Relaxed structures: Fddd Sc2S3(001) on P-43m Cu3NbS4(110)

2 cells of Sc2S3(001) on 2 of Cu3NbS4(110), with [100] along [1-10]; the film is strained by +4.9% and +4.3% in the plane and −1.9% along its normal. The learned potential PET-MAD placed the film on the substrate, for up to three pairs of terminations. DFT then relaxed up to 6 Å on each side of the interface, with the rest of the substrate held and the rest of the film rigid, and the same atoms of each slab alone.

The interface (30 Cu, 10 Nb, 88 S and 32 Sc atoms), relaxed in r2SCAN+rVV10:
160
Lattice="0 7.7043 0 -10.8955 0 0 0 0 56" pbc="T T F"
S -6.721 4.192 7.591
S -1.273 4.192 7.591
Cu -7.93 5.982 8.031
Cu -2.482 5.982 8.031
Nb -8.159 3.847 9.413
Nb -2.711 3.847 9.413
S -9.537 2.036 9.481
S -4.089 2.036 9.481
Cu -10.883 3.936 9.516
Cu -5.435 3.936 9.516
S -9.496 5.806 9.588
S -4.048 5.806 9.588
S -6.861 3.815 11.333
S -1.413 3.815 11.333
Cu -8.23 1.929 11.384
Cu -2.782 1.929 11.384
Cu -8.129 5.737 11.44
Cu -2.681 5.737 11.44
S -6.837 0.001 11.451
S -1.389 0.001 11.451
Nb -8.172 0 13.333
Cu -5.448 0 13.333
Nb -2.724 0 13.333
Cu 0 0 13.333
S -9.506 1.887 13.333
S -4.059 1.887 13.333
S -9.506 5.817 13.333
S -4.059 5.817 13.333
S -6.837 0 15.22
S -1.389 0 15.22
Cu -8.172 1.926 15.259
Cu -2.724 1.926 15.259
S -6.837 3.852 15.298
S -1.389 3.852 15.298
Cu -8.172 5.778 15.259
Cu -2.724 5.778 15.259
S -9.506 1.965 17.185
S -4.059 1.965 17.185
Nb -8.172 3.852 17.185
Cu -5.448 3.852 17.185
Nb -2.724 3.852 17.185
Cu 0 3.852 17.185
S -9.506 5.74 17.185
S -4.059 5.74 17.185
S -6.837 0 19.15
S -1.389 0 19.15
Cu -8.172 1.926 19.111
Cu -2.724 1.926 19.111
S -6.837 3.852 19.073
S -1.389 3.852 19.073
Cu -8.172 5.778 19.111
Cu -2.724 5.778 19.111
Nb -8.172 0 21.037
Cu -5.448 0 21.037
Nb -2.724 0 21.037
Cu 0 0 21.037
S -9.506 1.887 21.037
S -4.059 1.887 21.037
S -9.506 5.817 21.037
S -4.059 5.817 21.037
S -1.391 0.005 22.924
Cu -8.126 5.733 22.922
Cu -2.679 5.745 22.942
S -6.83 7.702 22.92
Cu -8.174 1.942 22.969
Cu -2.782 1.93 22.975
S -6.814 3.847 23.013
S -1.406 3.815 22.975
Cu -10.841 3.829 24.745
S -9.534 5.724 24.749
S -9.45 2.002 24.878
S -4.085 2.055 24.873
Nb -2.681 3.844 24.919
Nb -8.122 3.866 24.931
Cu -5.402 3.988 24.852
S -3.977 5.779 24.86
S -1.212 4.165 26.721
Cu -8.556 5.75 26.747
S -6.741 4.319 26.776
Cu -2.964 5.624 26.902
S -3.64 2.483 28.747
S -9.467 2.609 28.728
S -9.092 6.41 28.73
S -3.975 6.371 28.691
Sc -1.1 2.624 28.807
Sc -6.525 6.18 28.779
Sc -9.225 0.698 30.341
S -6.475 0.441 30.356
Sc -3.771 0.638 30.426
S -1.097 0.7 30.424
Sc -3.79 4.387 30.389
Sc -9.289 4.425 30.474
S -1.077 4.402 30.5
S -6.573 4.476 30.502
S -9.128 6.503 32.143
S -9.376 2.475 32.203
S -3.683 2.575 32.21
S -3.938 6.277 32.166
Sc -1.088 2.509 32.286
Sc -6.526 6.39 32.261
Sc -9.256 0.6 34.032
Sc -3.809 4.452 34.032
S -6.644 0.506 34.098
S -0.969 0.692 34.1
S -1.196 4.358 34.098
S -6.417 4.544 34.1
S -9.252 2.42 35.833
Sc -6.531 2.525 35.751
S -3.81 2.634 35.834
S -3.805 6.272 35.833
Sc -1.083 6.377 35.751
S -9.258 6.486 35.834
Sc -1.085 2.526 35.916
Sc -6.533 6.378 35.916
S -0.969 0.505 37.568
Sc -9.254 0.601 37.635
S -6.644 0.694 37.567
S -6.416 4.357 37.568
Sc -3.807 4.454 37.635
S -1.196 4.546 37.567
Sc -6.529 2.526 39.44
Sc -1.082 6.378 39.44
S -9.138 2.432 39.508
S -3.923 2.623 39.508
S -3.69 6.284 39.508
S -9.371 6.475 39.508
S -1.084 0.494 41.242
Sc -3.81 0.601 41.159
S -6.531 0.707 41.244
S -6.531 4.346 41.242
Sc -9.258 4.453 41.159
S -1.083 4.559 41.244
Sc -9.255 0.6 41.326
Sc -3.807 4.452 41.326
S -3.918 2.433 42.976
Sc -6.531 2.526 43.044
S -9.141 2.618 42.977
S -9.366 6.285 42.976
Sc -1.083 6.378 43.044
S -3.693 6.47 42.977
Sc -3.805 0.6 44.778
Sc -9.252 4.452 44.778
S -1.211 0.513 44.913
S -6.4 0.688 44.915
S -6.659 4.365 44.913
S -0.952 4.54 44.915
S -3.771 2.477 46.604
S -9.279 2.582 46.607
S -9.219 6.329 46.604
S -3.832 6.434 46.607
Sc -1.08 2.532 46.694
Sc -6.528 6.384 46.694
Sc -6.527 2.529 46.751
Sc -1.079 6.381 46.751
Sc -3.805 0.604 48.155
Sc -9.253 4.456 48.155
S -6.27 0.58 48.414
S -1.341 0.624 48.407
S -0.822 4.432 48.414
S -6.789 4.476 48.407

The strained slab of Fddd Sc2S3(001) alone (48 S and 32 Sc atoms), relaxed in r2SCAN+rVV10:
80
Lattice="0 7.7043 0 -10.8955 0 0 0 0 33.6" pbc="T T F"
S -3.549 2.507 6.933
S -9.508 2.556 6.933
S -8.997 6.359 6.933
S -4.06 6.409 6.933
Sc -1.081 2.531 7.178
Sc -6.528 6.383 7.177
Sc -9.248 0.605 8.587
Sc -3.803 0.607 8.649
Sc -9.252 4.458 8.649
Sc -3.803 4.458 8.586
S -6.502 0.546 8.735
S -1.109 0.664 8.735
S -1.053 4.398 8.735
S -6.556 4.516 8.735
S -9.378 2.444 10.427
S -3.679 2.618 10.428
S -3.931 6.296 10.427
S -9.127 6.471 10.428
Sc -1.081 2.53 10.57
Sc -6.529 6.382 10.57
Sc -9.254 0.605 12.293
Sc -3.806 4.457 12.293
S -6.641 0.511 12.36
S -0.966 0.697 12.362
S -1.193 4.363 12.36
S -6.414 4.549 12.362
Sc -6.528 2.53 14.013
Sc -1.08 6.382 14.013
S -9.249 2.425 14.095
S -3.807 2.639 14.095
S -3.802 6.277 14.095
S -9.255 6.491 14.095
Sc -1.083 2.531 14.178
Sc -6.53 6.383 14.178
S -0.966 0.51 15.83
S -6.641 0.699 15.829
S -6.413 4.362 15.83
S -1.193 4.551 15.829
Sc -9.252 0.606 15.896
Sc -3.804 4.458 15.896
Sc -6.527 2.531 17.702
Sc -1.079 6.383 17.702
S -9.135 2.437 17.77
S -3.92 2.628 17.77
S -3.687 6.289 17.77
S -9.368 6.48 17.77
Sc -3.808 0.606 19.421
Sc -9.255 4.458 19.421
S -1.081 0.499 19.504
S -6.528 0.712 19.506
S -6.529 4.351 19.504
S -1.081 4.564 19.506
Sc -9.252 0.605 19.587
Sc -3.804 4.457 19.587
S -3.915 2.438 21.238
S -9.138 2.623 21.239
S -9.363 6.29 21.238
S -3.69 6.475 21.239
Sc -6.528 2.531 21.306
Sc -1.08 6.383 21.306
Sc -3.802 0.605 23.04
Sc -9.249 4.457 23.04
S -1.208 0.518 23.174
S -6.397 0.693 23.176
S -6.656 4.37 23.174
S -0.949 4.545 23.176
S -3.769 2.482 24.866
S -9.277 2.587 24.868
S -9.216 6.334 24.866
S -3.829 6.439 24.868
Sc -6.524 2.534 25.013
Sc -1.077 2.537 24.955
Sc -6.525 6.389 24.955
Sc -1.077 6.386 25.013
Sc -3.802 0.609 26.417
Sc -9.25 4.461 26.417
S -6.267 0.585 26.675
S -1.339 0.629 26.668
S -0.819 4.437 26.675
S -6.787 4.481 26.668
